Relaxed structures: amorphous SiO2/HfO2 with an oxide layer of 75% Ra and 25% Nd

Each slab has the added oxide between SiO2 below and HfO2 above. Learned potentials melted, quenched and relaxed it. DFT then relaxed only its middle, for up to 12 steps.

A slab (Hf24Nd2O105Ra6Si24), relaxed in r2SCAN:
161
Lattice="10.5 0 0 0 10.5 0 0 0 29" pbc="T T F"
O 5.556 5.339 5.182
O 2.915 6.08 5.209
O 3.831 10.454 5.222
O 4.749 7.971 5.303
O 6.627 9.704 5.326
O 1.243 9.675 5.457
O 7.293 3.114 5.734
Si 4.431 6.442 5.688
O 9.223 9.119 5.724
O 1.045 4.351 5.843
O 0.517 7.113 5.841
Si 5.069 9.499 5.761
Si 2.395 0.167 6.02
O 1.891 1.73 6.075
O 9.864 2.401 6.146
Si 1.555 5.878 6.099
Si 6.113 4.17 6.181
Si 0.204 8.68 6.233
Si 7.862 9.688 6.402
Si 0.844 2.901 6.579
Si 8.362 2.306 6.712
O 4.822 3.277 6.653
O 8.015 0.734 6.891
O 4.457 6.346 7.302
O 5.171 9.845 7.361
O 6.718 4.893 7.52
O 2.683 10.059 7.507
O 7.599 8.615 7.617
O 1.917 5.953 7.68
O 0.293 8.938 7.84
Si 4.509 2.993 8.233
O 8.348 3.036 8.183
O 0.941 3.118 8.193
Si 4.021 10.445 8.342
O 3.85 1.557 8.432
Si 3.371 5.82 8.365
Si 7.117 3.914 8.763
O 3.652 4.265 8.782
O 5.874 2.915 9.12
Si 7.539 8.454 9.211
Si 0 8.354 9.305
O 6.164 7.681 9.527
O 8.969 7.728 9.537
O 3.641 6.854 9.573
O 4.191 9.553 9.707
Si 0.668 3.237 9.885
O 7.458 4.879 9.976
O 0.958 7.305 9.983
O 7.495 9.861 10.037
Si 4.676 7.982 10.105
O 0.015 9.715 10.175
O 0.715 1.71 10.477
O 9.797 3.923 10.474
O 1.851 4.039 10.687
Si 0.102 0.405 11.21
Si 8.376 4.42 11.25
Si 7.889 10.051 11.615
O 9.066 0.703 11.689
O 4.779 7.779 11.693
Ra 4.999 2.436 11.842
O 7.583 3.273 12.011
Nd 10.47 7.028 11.982
O 3.678 5.348 12.166
Si 2.285 4.436 12.267
O 8.708 5.64 12.259
O 8.34 8.676 12.294
O 6.59 0.175 12.366
O 0.924 10.398 12.5
Si 4.434 6.658 12.862
O 1.124 5.3 12.984
O 2.671 3.115 13.074
O 5.78 6.175 13.631
Ra 9.392 2.714 13.833
O 3.447 7.459 13.841
O 4.508 0.519 13.878
O 0.001 8.235 13.93
Si 6.105 0.254 13.967
Si 0.611 9.741 14.023
Nd 7.68 7.456 14.138
O 6.155 9.234 14.621
O 6.966 1.403 14.67
O 2.066 9.636 14.72
O 10.268 0.369 14.793
Hf 3.956 9.14 15.061
Ra 2.264 1.834 15.494
Ra 6.093 3.93 15.736
Ra 1.698 6.205 15.683
O 8.802 4.027 15.963
O 8.441 7.724 16.252
O 3.803 7.7 16.444
O 3.867 0.041 16.517
O 3.354 4.04 16.541
Ra 8.521 0.193 16.849
O 7.292 2.539 17.713
O 10.28 2.3 17.892
Hf 8.879 3.811 17.933
O 10.454 5.599 17.948
Hf 9.127 7.204 18.007
O 10.376 8.87 17.983
O 5.235 5.59 18.107
O 7.83 5.588 18.065
O 5.412 9.125 18.202
O 4.653 2.147 18.341
Hf 4.17 7.41 18.377
Hf 3.92 0.17 18.479
Hf 3.792 4.079 18.456
O 2.703 6.006 18.721
O 2.022 0.701 18.854
O 2.872 8.83 19.073
O 7.519 0.419 19.43
O 2.147 3.612 19.464
O 7.813 7.684 19.476
Hf 0.749 2.092 19.602
Hf 6.427 2.17 19.553
Hf 0.952 9.245 19.576
Hf 1.013 5.458 19.68
Hf 6.584 5.56 19.68
O 7.625 3.803 19.849
Hf 6.586 9.233 19.809
O 10.242 3.903 20.135
O 5.116 3.988 20.145
O 0.152 7.327 20.101
O 5.065 0.335 20.205
O 10.356 0.338 20.211
O 5.248 7.322 20.173
O 1.059 2.117 21.816
O 6.309 2.117 21.814
O 1.06 5.618 21.818
O 6.31 5.619 21.815
O 1.063 9.112 21.82
O 6.311 9.115 21.816
O 3.783 2.126 22.009
O 9.032 2.116 22.008
O 3.781 5.628 22.011
O 9.033 5.62 22.012
O 3.783 9.123 22.011
O 9.034 9.117 22.011
Hf 4.898 0.373 22.297
Hf 10.148 0.368 22.298
Hf 4.897 3.876 22.297
Hf 10.147 3.869 22.298
Hf 4.9 7.375 22.3
Hf 10.152 7.369 22.303
Hf 2.312 2.124 23.399
Hf 7.56 2.117 23.398
Hf 2.312 5.624 23.403
Hf 7.563 5.618 23.4
Hf 2.315 9.122 23.404
Hf 7.563 9.117 23.4
O 1.017 0.374 23.773
O 3.458 0.375 23.822
O 6.265 0.372 23.772
O 8.707 0.367 23.822
O 1.016 3.874 23.773
O 3.458 3.875 23.823
O 6.266 3.872 23.772
O 8.707 3.866 23.821
O 1.021 7.368 23.779
O 3.464 7.376 23.83
O 6.27 7.369 23.774
O 8.712 7.369 23.828

A slab (Hf24Nd2O105Ra6Si24), relaxed in r2SCAN:
161
Lattice="10.5 0 0 0 10.5 0 0 0 30" pbc="T T F"
O 7.792 6.409 5.368
O 9.318 0.576 5.482
O 6.5 4.325 5.521
O 5.131 6.697 5.476
O 0.735 9.336 5.506
O 4.4 3.028 5.559
O 9.634 3.344 5.652
O 1.735 3.892 5.744
O 7.236 1.981 5.807
O 2.828 7.731 5.766
Si 6.416 5.857 5.943
O 10.344 5.91 5.859
Si 8.843 1.992 6.142
Si 5.953 2.95 6.123
O 9.013 8.357 6.122
Si 9.833 9.723 6.218
Si 0.259 4.372 6.263
Si 9.035 6.769 6.324
Si 2.049 9.017 6.363
Si 3.193 3.701 6.472
O 2.794 10.474 6.471
Si 3.943 6.858 6.579
O 3.531 5.275 6.953
O 3.059 2.506 7.594
O 6.294 5.914 7.572
O 9.304 1.963 7.711
O 5.747 2.725 7.712
Si 2.815 0.906 7.823
O 4.352 7.884 7.815
O 1.593 8.544 7.846
O 9.842 10.011 7.818
O 0.318 4.396 7.89
O 8.743 6.346 7.896
Si 10.226 0.905 8.545
O 1.346 0.961 8.514
O 3.918 0.04 8.709
Si 7.461 5.685 8.674
O 7.516 4.09 8.991
Si 4.223 8.948 9.06
Si 6.466 2.895 9.176
O 1.437 6.335 9.313
Si 1.547 7.94 9.325
Si 0.486 5.007 9.386
O 7.328 1.616 9.65
O 5.631 8.918 9.813
O 7.025 6.633 9.907
O 2.973 8.399 9.992
O 9.635 0.443 10.079
O 9.581 5.414 10.093
O 0.312 8.548 10.152
O 1.187 3.929 10.391
O 5.558 3.357 10.453
O 8.127 8.943 10.539
Si 6.767 8.072 10.605
Si 8.431 1.49 10.854
O 9.482 2.717 10.889
Si 9.64 9.356 10.941
Si 0.327 3.296 11.661
Si 6.037 4.286 11.715
O 7.609 4.679 11.685
Si 9.048 5.464 11.667
O 5.046 5.577 11.748
O 6.184 7.887 12.116
O 7.906 0.945 12.202
O 9.099 6.929 12.209
O 10.044 9.598 12.432
O 10.18 4.578 12.481
O 1.047 2.365 12.692
Si 5.283 6.729 12.904
Ra 1.452 7.659 13
O 5.84 3.591 13.177
O 3.985 7.191 13.649
O 6.391 6.081 13.967
Ra 8.213 8.374 14.152
Ra 9.128 1.741 14.398
Ra 3.154 2.989 14.408
Si 6.445 4.49 14.485
O 7.899 4.034 14.902
O 0.153 7.441 15.085
O 5.316 4.311 15.613
O 3.986 1.32 16.041
O 7.049 0.914 16.203
O 1.915 9.761 16.157
O 9.138 9.187 16.463
Ra 9.983 4.959 16.644
O 2.424 4.06 16.754
Hf 0.517 8.529 16.757
Ra 3.789 6.531 16.985
O 9.714 1.437 17.182
Nd 5.864 2.744 17.217
Hf 3.013 0.408 17.426
Hf 8.234 0.128 17.477
O 1.073 6.819 17.596
O 7.834 3.771 18.168
O 4.186 9.526 18.171
O 3.995 2.017 18.496
O 4.747 4.452 18.638
Hf 2.481 3.617 18.689
O 0.495 3.824 18.744
O 0.857 9.13 18.802
O 1.469 1.326 18.858
O 7.89 9.15 19.021
O 7.945 1.34 19.131
Hf 10.037 2.106 19.103
O 9.066 5.942 19.54
O 4.587 7.176 19.463
O 2.615 5.449 19.637
Nd 0.851 6.813 19.909
Hf 7.838 4.228 20.035
Hf 4.458 9.082 20.098
O 5.845 0.329 20.32
Hf 4.576 5.391 20.341
Hf 7.923 7.399 20.265
Hf 4.523 1.848 20.429
Hf 1.258 10.212 20.373
O 3.207 0.284 20.491
O 9.9 0.525 20.495
O 6.612 5.812 20.461
Hf 7.841 10.474 20.589
O 3.066 3.228 20.801
O 6.094 3.224 20.807
O 9.396 3.236 20.781
O 2.53 8.451 20.84
O 9.579 8.361 20.915
O 6.349 8.549 20.941
O 0.956 1.742 22.487
O 4.453 1.743 22.486
O 7.954 1.744 22.488
O 0.956 6.994 22.479
O 4.457 6.995 22.478
O 7.958 6.995 22.48
O 0.956 4.269 22.677
O 4.453 4.269 22.674
O 7.955 4.271 22.676
O 0.956 9.521 22.676
O 4.461 9.522 22.675
O 7.959 9.523 22.673
Hf 2.704 3.152 22.969
Hf 6.204 3.155 22.966
Hf 9.704 3.154 22.968
Hf 2.708 8.406 22.959
Hf 6.209 8.406 22.959
Hf 9.706 8.405 22.962
Hf 0.956 0.489 24.07
Hf 4.458 0.489 24.069
Hf 7.958 0.49 24.07
Hf 0.957 5.742 24.064
Hf 4.455 5.742 24.062
Hf 7.956 5.742 24.064
O 2.704 1.782 24.445
O 6.201 1.787 24.442
O 9.708 1.785 24.442
O 2.705 7.035 24.431
O 6.206 7.037 24.434
O 9.709 7.035 24.436
O 2.706 4.592 24.493
O 6.204 4.596 24.488
O 9.705 4.594 24.491
O 2.709 9.84 24.489
O 6.211 9.843 24.491
O 9.704 9.841 24.494

A slab (Hf24Nd2O105Ra6Si24), relaxed in r2SCAN:
161
Lattice="10.5 0 0 0 10.5 0 0 0 30" pbc="T T F"
O 3.676 7.601 5.226
O 5.307 5.463 5.441
O 3.082 10.198 5.36
O 2.122 2.226 5.523
O 2.661 4.949 5.517
O 0.123 4.007 5.718
O 5.762 9.239 5.733
Si 3.829 6.07 5.823
Si 4.127 9.036 5.905
O 0.396 0.261 5.951
O 7.866 4.524 5.975
O 7.292 7.121 5.966
O 8.358 9.813 6.03
Si 1.979 0.696 6.099
O 8.884 2.026 6.076
Si 1.704 3.715 6.079
Si 6.698 5.622 6.322
Si 9.169 3.607 6.4
Si 7.172 8.71 6.399
Si 9.377 0.523 6.528
O 3.804 6.419 7.406
O 4.008 9.13 7.522
O 2.336 0.606 7.694
O 1.901 3.538 7.682
O 6.119 5.39 7.874
O 9.402 3.874 7.985
O 7.287 8.563 8.033
O 9.405 0.626 8.155
O 8.967 6.445 8.269
Si 3.455 10.267 8.517
Si 4.685 5.792 8.597
Si 9.754 5.168 8.89
O 0.86 5.498 8.943
Si 8.414 7.812 8.944
O 4.608 0.813 9.04
Si 2.087 4.366 9.083
O 3.696 4.662 9.164
O 9.434 8.94 9.363
Si 8.928 -0.001 9.556
O 7.333 0.315 9.632
O 2.591 9.539 9.689
O 4.889 6.837 9.796
Si 5.784 0.355 10.138
O 7.526 7.239 10.151
O 9.205 4.939 10.388
O 5.326 9.344 10.504
O 1.959 3.681 10.563
O 9.695 0.287 10.993
Si 4.794 7.903 10.988
Si 2.172 9.081 11.187
O 5.827 1.294 11.43
O 0.631 8.576 11.369
O 3.292 7.941 11.581
Si 7.471 7.589 11.696
O 8.273 8.95 11.902
Si 2.721 3.575 12.023
Si 9.182 5.162 11.997
Si 9.861 9.416 12.011
O 4.332 3.305 12.068
O 5.897 7.498 12.156
O 2.334 10.322 12.16
O 0.157 5.65 12.421
O 8.238 6.442 12.487
Si 5.217 2.059 12.738
O 2.01 2.283 12.687
O 8.477 3.993 12.76
O 2.536 4.903 12.963
Si 2.578 0.881 13.353
O 4.188 1.043 13.49
Ra 9.69 1.878 13.452
O 10.026 9.578 13.584
Si 1.093 5.295 13.707
O 6.261 2.548 13.821
Ra 6.415 5.171 14.101
O 0.576 3.979 14.447
O 1.832 0.555 14.676
O 1.18 6.501 14.784
Nd 10.086 8.148 15.571
O 8.64 6.274 15.701
O 9.201 2.21 15.959
Nd 9.827 4.314 16.365
O 5.727 6.665 16.426
Ra 6.688 1.867 16.581
Ra 3.112 5.681 16.668
Ra 1.1 1.293 16.956
O 1.05 8.899 17.143
O 4.549 3.543 17.36
O 7.812 4.373 17.441
Hf 7.381 6.471 17.363
O 8.549 8.328 17.39
O 1.289 3.973 17.538
Ra 4.667 8.934 18.341
O 2.65 0.082 18.969
O 6.79 7.646 18.996
O 6.763 10.428 19.024
Hf 1.146 9.132 19.09
O 9.93 10.487 19.063
O 6.543 2.59 19.16
O 9.856 2.738 19.153
Hf 4.855 3.835 19.238
O 6.394 5.223 19.229
O 9.79 5.277 19.168
O 2.996 4.856 19.348
O 2.379 7.588 19.397
Hf 8.293 9.032 19.394
Hf 8.136 3.821 19.517
Hf 1.001 4.041 19.471
O 10.15 8.004 19.768
O 4.424 2.253 20.391
O 1.401 2.349 20.538
Hf 6.451 1.095 20.639
Hf 9.927 1.217 20.668
O 4.676 7.562 20.668
Hf 2.958 0.935 20.761
Hf 3.116 6.314 20.773
Hf 9.712 6.44 20.844
Hf 6.367 6.561 20.772
O 8.184 2.319 20.972
O 8.085 7.656 21.063
O 4.751 5.051 21.236
O 8.153 5.063 21.2
O 1.117 5.389 21.154
O 1.155 10.267 21.183
O 8.244 10.331 21.156
O 4.724 10.385 21.202
O 2.936 1 22.866
O 6.436 1.003 22.86
O 9.927 1.002 22.862
O 2.938 6.252 22.87
O 6.44 6.255 22.872
O 9.929 6.253 22.874
O 2.94 3.723 23.059
O 6.437 3.726 23.064
O 9.935 3.726 23.062
O 2.939 8.973 23.061
O 6.442 8.972 23.064
O 9.938 8.973 23.061
Hf 1.188 10.088 23.347
Hf 4.691 10.087 23.345
Hf 8.188 10.089 23.346
Hf 1.189 4.84 23.351
Hf 4.689 4.839 23.352
Hf 8.187 4.843 23.355
Hf 6.437 2.249 24.448
Hf 2.938 2.25 24.449
Hf 9.934 2.252 24.448
Hf 2.939 7.503 24.453
Hf 6.44 7.502 24.458
Hf 9.938 7.503 24.457
O 1.181 0.955 24.818
O 4.69 0.953 24.818
O 8.183 0.956 24.82
O 1.19 6.206 24.825
O 4.689 6.205 24.827
O 8.186 6.206 24.836
O 1.189 3.396 24.871
O 4.686 3.395 24.878
O 8.186 3.398 24.878
O 1.189 8.648 24.876
O 4.689 8.647 24.876
O 8.191 8.651 24.88

A slab (Hf24Nd2O105Ra6Si24), relaxed in r2SCAN:
161
Lattice="10.5 0 0 0 10.5 0 0 0 30" pbc="T T F"
O 2.317 4.683 5.239
O 4.77 3.497 5.432
O 10.159 4.002 5.401
O 4.715 6.122 5.51
O 7.372 3.883 5.791
Si 3.841 4.795 5.831
O 1.594 2.268 6.013
Si 1.159 3.825 6.027
O 6.919 7.622 6.043
O 6.469 1.469 6.264
Si 6.066 3.047 6.315
O 2.811 0.039 6.385
Si 8.874 3.632 6.353
O 8.157 9.908 6.386
Si 5.41 7.195 6.519
O 8.982 2.022 6.646
O 4.389 8.449 6.587
O 9.612 7.793 6.8
Si 7.846 0.887 6.942
Si 8.081 8.376 6.927
Si 2.26 1.358 7.161
Si 3.17 9.232 7.278
O 3.602 4.779 7.43
O 1.856 8.238 7.445
O 1.033 4.197 7.614
O 8.996 4.578 7.675
O 5.712 3.369 7.887
Si 0.318 7.854 7.92
O 3.384 2.216 7.974
O 5.585 6.609 8.034
O 1.217 0.791 8.264
Si 4.162 3.597 8.373
O 7.768 0.681 8.527
Si 10.361 4.846 8.528
O 7.567 8.204 8.486
O 0.245 6.421 8.694
O 3.718 9.927 8.655
O 10.392 9.069 8.897
Si 6.644 7.014 9.2
Si 0.52 10.488 9.46
O 7.185 5.552 9.741
O 8.095 2.92 9.767
Si 8.259 1.313 9.915
O 3.902 3.824 9.922
O 10.39 4.272 10.022
O 9.813 0.816 10.148
Si 3.472 10.353 10.212
O 4.238 1.252 10.549
O 6.042 7.806 10.456
O 1.811 10.432 10.542
Si 7.345 4.138 10.561
O 7.276 0.763 11.049
Si 4.487 2.818 11.086
O 6.01 3.434 11.159
O 3.976 9.193 11.225
Si 10.034 4.258 11.617
O 8.388 4.496 11.776
Si 5.299 8.386 11.756
O 10.363 2.864 12.317
O 3.596 2.957 12.391
O 0.299 5.455 12.401
Si 6.836 0.467 12.579
O 6.17 9.462 12.61
O 4.936 7.136 12.692
Nd 1.452 1.416 13.113
O 5.88 1.546 13.276
O 8.235 0.459 13.4
O 5.365 4.686 13.894
Hf 1.572 5.207 13.907
Si 4.905 6.22 14.057
O 1.949 3.379 14.255
Hf 4.201 2.872 14.44
Ra 7.879 3.198 14.433
O 3.273 6.144 14.396
O 3.264 1.127 14.599
O 0.029 0.603 14.666
O 9.186 8.786 14.72
Si 9.065 10.354 14.706
O 5.605 7.072 15.249
O 0.969 5.718 15.66
Ra 5.416 10.072 15.655
O 5.639 2.343 15.868
O 8.143 0.387 16.001
O 3.631 3.933 16.203
O 6.923 4.864 16.453
O 3.041 7.955 16.604
Hf 2.833 5.949 16.712
O 9.602 2.415 16.911
Ra 1.768 1.686 16.974
Ra 10.339 8.398 16.956
Hf 6.349 6.66 17.155
Hf 5.46 3.671 17.343
Ra 9.623 4.851 17.534
O 7.616 8.298 17.525
O 4.647 5.68 17.735
Hf 8.43 1.229 17.877
O 4.013 0.135 18.064
O 1.696 6.308 18.271
O 5.359 8.247 18.433
Hf 3.314 8.815 18.369
O 7.255 2.877 18.503
O 6.71 0.037 18.742
O 1.169 3.516 18.684
O 9.568 10.315 18.685
O 7.323 5.972 18.787
Si 6.828 8.926 18.836
O 1.578 9.827 18.797
O 4.562 3.037 19.024
O 9.879 7.119 19.481
Nd 4.788 1.089 19.994
O 3.091 7.742 20.008
O 9.452 1.983 20.093
Hf 1.247 6.928 20.188
Hf 0.339 10.432 20.241
O 9.391 4.618 20.332
O 7.243 8.343 20.321
Hf 0.553 3.345 20.433
Hf 8.237 6.507 20.425
Hf 7.83 3.2 20.457
Ra 4.333 5.375 20.501
O 1.453 1.517 20.921
O 1.543 5.116 21.027
O 6.665 1.732 21.08
O 6.906 4.986 21.093
O 0.84 8.704 21.1
O 2.952 3.34 22.669
O 8.203 3.337 22.673
O 2.948 6.847 22.667
O 8.2 6.836 22.672
O 2.954 10.338 22.665
O 8.205 10.332 22.673
O 0.427 3.34 22.861
O 5.679 3.339 22.867
O 0.423 6.841 22.861
O 5.675 6.839 22.864
O 0.428 10.339 22.86
O 5.68 10.338 22.866
Hf 1.544 8.59 23.149
Hf 1.545 1.589 23.15
Hf 6.795 1.588 23.159
Hf 1.541 5.092 23.152
Hf 6.792 5.09 23.157
Hf 6.793 8.588 23.157
Hf 4.207 3.338 24.253
Hf 9.459 3.337 24.254
Hf 4.204 6.84 24.252
Hf 9.457 6.838 24.253
Hf 4.207 10.337 24.251
Hf 9.462 10.336 24.253
O 2.916 1.591 24.622
O 8.168 1.59 24.628
O 2.912 5.094 24.623
O 8.166 5.09 24.627
O 2.915 8.595 24.623
O 8.166 8.587 24.63
O 0.108 1.587 24.674
O 5.356 1.588 24.679
O 0.106 5.089 24.676
O 5.353 5.089 24.68
O 0.108 8.589 24.676
O 5.355 8.586 24.679

A slab (Hf24Nd2O105Ra6Si24), relaxed in r2SCAN:
161
Lattice="10.5 0 0 0 10.5 0 0 0 30" pbc="T T F"
O 1.498 8.148 5.278
O 4.139 8.991 5.407
O 9.318 9.075 5.38
O 6.758 9.815 5.647
O 3.448 6.298 5.697
Si 2.994 7.885 5.881
Si 0.307 8.926 6.069
O 0.81 10.486 6.172
Si 5.265 9.789 6.333
Si 8.231 9.89 6.306
O 5.073 0.924 6.508
O 8.931 0.849 6.697
O 4.364 3.748 6.738
O 0.397 2.699 6.95
Si 3.603 5.219 6.958
Si 0.012 1.104 7.06
Si 4.455 2.186 7.345
O 2.082 4.79 7.389
O 2.952 1.601 7.543
O 2.825 8.132 7.488
O 10.45 8.149 7.487
O 5.263 8.869 7.711
O 8.076 9.159 7.739
Si 1.056 3.74 8.059
O 4.382 6.175 8.066
O 8.307 6.559 8.158
Si 4.171 7.804 8.347
Si 9.045 8.014 8.317
O 0.596 0.721 8.558
O 5.297 2.321 8.744
Si 2.056 1.378 8.876
O 6.665 4.502 8.859
O 10.365 4.466 8.865
O 1.827 2.926 9.279
Si 7.571 5.777 9.379
Si 5.935 3.386 9.811
O 3.712 8.295 9.809
O 2.837 0.377 9.893
O 9.306 8.078 9.883
O 6.58 6.862 10.118
Si 10.212 4.774 10.441
O 8.67 5.311 10.508
O 1.177 8.848 10.502
Si 2.707 9.369 10.527
O 6.927 2.535 10.761
O 4.886 4.11 10.851
O 0.874 5.81 10.958
Si 10.221 8.535 11.101
O 10.474 3.497 11.336
Si 6.423 7.248 11.692
O 9.521 9.811 11.766
O 6.967 0.185 11.987
Si 7.388 1.781 12.14
O 3.787 6.225 12.105
O 5.221 8.183 12.095
O 3.192 9.41 12.059
O 1.204 1.267 12.247
O 8.98 1.707 12.2
Si 4.832 5.013 12.263
O 7.686 8.095 12.257
Si 10.492 2.257 12.363
O 10.183 7.447 12.365
O 6.332 5.787 12.476
Si 0.987 6.405 12.48
Si 8.092 9.681 12.579
Si 3.699 7.847 12.733
Ra 3.9 1.561 12.811
O 2.027 7.525 12.933
O 6.71 2.338 13.469
O 4.623 4.113 13.546
O 0.904 5.299 13.642
O 0.024 2.801 13.893
O 8.415 9.711 14.135
O 8.968 4.989 14.255
O 3.95 8.16 14.31
Ra 0.837 9.838 14.26
Si 10.406 4.279 14.547
Nd 8.551 7.31 14.494
Nd 6.784 4.308 14.821
O 3.621 0.571 15.26
O 10.187 7.878 15.713
O 6.918 6.525 15.81
O 0.529 4.138 16.002
Hf 3.937 9.207 15.981
O 8.269 3.334 16.422
Ra 6.296 1.456 16.51
Ra 1.701 6.369 16.669
O 5.574 4.309 16.816
O 2.157 9.171 16.931
O 5.656 9.535 16.91
O 4.22 7.401 17.025
Ra 1.998 2.196 17.229
Hf 5.747 6.248 17.359
Ra 9.059 8.894 18.012
Hf 8.847 3.851 18.185
O 4.285 2.442 18.523
O 10.166 5.399 18.458
O 3.746 0.01 18.706
O 7.199 5.194 18.712
O 4.15 5.349 18.715
O 0.563 10.465 18.721
O 7.066 0.011 18.788
Hf 5.433 9.307 18.935
O 10.036 2.476 18.974
O 7.29 2.689 19.018
O 6.479 7.572 18.964
Hf 2.159 9.246 19.022
Hf 5.519 3.81 19.194
O 1.388 7.425 19.303
O 3.88 8.179 19.858
O 2.036 2.314 20.118
Hf 0.103 6.141 20.236
O 9.056 7.507 20.226
Hf 0.337 1.204 20.289
Hf 3.75 1.385 20.313
Hf 3.598 6.299 20.347
Hf 7.147 1.194 20.381
Hf 7.441 6.364 20.388
O 8.966 0.356 20.818
O 5.428 2.522 20.781
O 8.903 4.995 20.849
O 1.929 5.294 20.846
O 5.476 5.355 20.834
O 2.032 10.325 20.832
O 5.498 10.389 20.788
O 0.222 1.136 22.492
O 3.707 1.128 22.486
O 7.226 1.13 22.491
O 0.223 6.385 22.486
O 3.723 6.381 22.489
O 7.205 6.384 22.491
O 0.217 3.862 22.689
O 3.716 3.852 22.673
O 7.211 3.858 22.679
O 0.222 9.108 22.678
O 3.72 9.104 22.681
O 7.223 9.108 22.689
Hf 1.97 4.975 22.97
Hf 5.462 4.977 22.974
Hf 8.964 4.973 22.972
Hf 1.97 10.226 22.972
Hf 5.47 10.219 22.97
Hf 8.973 10.227 22.978
Hf 0.218 2.389 24.075
Hf 3.714 2.388 24.067
Hf 7.214 2.391 24.069
Hf 0.222 7.641 24.069
Hf 3.719 7.637 24.073
Hf 7.218 7.637 24.075
O 1.966 1.097 24.447
O 5.464 1.097 24.434
O 8.972 1.099 24.449
O 1.971 6.348 24.441
O 8.967 6.348 24.438
O 1.971 3.54 24.498
O 5.461 3.538 24.498
O 8.96 3.538 24.497
O 5.464 6.345 24.452
O 1.969 8.79 24.499
O 5.468 8.787 24.5
O 8.974 8.788 24.501

A slab (Hf24Nd2O105Ra6Si24), relaxed in r2SCAN:
161
Lattice="10.5 0 0 0 10.5 0 0 0 30" pbc="T T F"
O 9.98 6.447 5.223
O 8.835 9.25 5.244
O 1.002 4.284 5.569
O 8.344 1.584 5.651
Si 9.176 7.733 5.862
O 4.013 0.08 6.025
O 3.7 4.014 5.987
O 8.813 4.104 5.965
O 5.351 8.254 6.018
O 2.123 1.965 6.09
Si 10.143 5.045 6.064
O 7.734 7.048 6.054
Si 8.335 0.041 6.173
O 6.27 3.27 6.235
Si 2.203 3.553 6.395
O 1.362 9.98 6.449
Si 7.845 2.907 6.486
O 6.756 10.362 6.512
O 5.545 5.747 6.605
Si 5.262 9.753 6.641
Si 2.582 0.539 6.677
Si 6.294 7.138 6.735
Si 5.084 4.227 6.803
O 10.095 8.07 7.158
O 9.394 0.018 7.428
Si 0.196 9.522 7.514
O 10.331 5.324 7.666
O 1.98 3.914 7.983
O 7.871 2.614 8.101
O 4.989 9.603 8.228
O 2.798 0.661 8.277
O 6.611 7.559 8.282
O 4.756 4.007 8.373
Si 0.583 4.335 8.713
O 10.26 2.956 8.885
O 0.914 9.46 8.963
Si 6 8.728 9.195
Si 8.797 2.585 9.422
O 3.476 6.048 9.464
Si 2.304 10.122 9.473
Si 4.003 4.479 9.737
O 7.223 9.61 9.724
O 8.936 1.093 10.006
O 2.944 8.715 10.002
O 0.714 5.129 10.068
O 3.173 3.165 10.262
Si 3.74 7.374 10.415
O 5.267 7.948 10.391
O 2.26 0.666 10.706
O 8.373 3.512 10.697
Si 8.132 10.422 10.754
O 4.895 4.786 11.095
O 4.81 1.233 11.265
Si 3.3 1.86 11.255
O 9.324 9.574 11.437
Nd 10.101 6.037 11.758
O 7.242 0.555 11.921
O 3.516 6.844 11.945
Si 7.814 3.685 12.287
Si 5.955 1.418 12.422
O 6.347 3.002 12.403
O 7.857 5.305 12.435
Si 4.405 5.532 12.445
Ra 0.232 1.601 12.649
O 8.132 7.662 12.622
O 2.8 2.102 12.73
O 0.807 4.688 12.932
Si 9.311 8.786 12.895
O 0.168 7.934 12.999
O 5.686 6.106 13.276
O 8.768 3.017 13.367
O 3.46 4.77 13.55
Si 7.283 6.604 13.613
O 5.646 0.915 13.905
O 9.114 9.842 14.079
Si 1.829 4.648 14.169
O 6.755 7.89 14.702
O 8.096 5.951 14.9
O 1.493 3.283 14.972
O 1.735 5.895 15.185
Ra 3.451 1.636 15.256
Ra 4.194 6.828 15.39
Nd 7.154 10.298 15.391
Ra 0.607 8.157 15.95
Ra 9.418 3.763 15.961
O 3.176 9.302 15.987
O 8.528 1.248 16.548
Hf 7.553 7.195 16.551
O 8.635 9.034 16.924
O 5.925 8.474 17.038
O 5.256 0.685 17.075
O 6.06 5.913 17.207
O 9.093 6.098 17.349
Hf 4.335 9.462 17.493
O 0.849 0.019 17.716
Hf 9.394 0.233 17.941
O 3.3 2.34 18.59
O 6.687 2.716 18.728
O 3.807 7.704 18.758
O 10.347 2.026 18.875
O 0.181 7.85 18.905
Hf 5.195 1.499 19.026
Hf 5.616 6.695 18.958
O 7.421 7.494 19.057
Hf 1.787 1.169 19.213
O 3.579 10.364 19.201
Hf 9.46 6.286 19.255
O 0.451 4.945 19.487
O 6.157 10.273 19.613
O 8.969 9.995 19.876
O 5.625 5.123 20.078
O 8.54 4.737 20.221
Ra 2.997 4.647 20.265
Hf 10.177 3.315 20.42
Hf 6.914 3.568 20.489
Hf 3.355 8.779 20.52
Hf 0.086 8.878 20.546
Hf 7.245 8.96 20.495
O 1.632 10.146 20.604
O 1.526 2.417 20.875
O 5.292 7.902 20.902
O 5.29 2.287 20.951
O 8.561 2.303 21.05
O 1.84 7.572 21.012
O 8.946 7.593 21.029
O 3.484 3.562 22.633
O 6.989 3.567 22.635
O 10.485 3.564 22.63
O 3.499 8.816 22.64
O 6.995 8.818 22.645
O 10.49 8.813 22.642
O 3.49 1.04 22.83
O 6.991 1.043 22.837
O 10.49 1.039 22.824
O 3.49 6.293 22.828
O 6.99 6.293 22.835
O 10.49 6.292 22.828
Hf 1.739 2.158 23.114
Hf 5.239 2.158 23.121
Hf 8.742 2.158 23.118
Hf 1.741 7.408 23.123
Hf 5.242 7.41 23.127
Hf 8.742 7.412 23.128
Hf 3.486 4.822 24.214
Hf 6.989 4.823 24.219
Hf 10.488 4.822 24.212
Hf 3.491 10.074 24.222
Hf 6.992 10.076 24.226
Hf 10.492 10.076 24.22
O 1.738 0.726 24.645
O 8.745 0.727 24.647
O 1.737 3.533 24.583
O 5.237 3.533 24.588
O 8.739 3.534 24.587
O 1.739 5.972 24.643
O 8.741 5.973 24.648
O 1.744 8.784 24.592
O 5.242 8.786 24.596
O 8.742 8.785 24.6
O 5.238 0.726 24.65
O 5.236 5.972 24.65
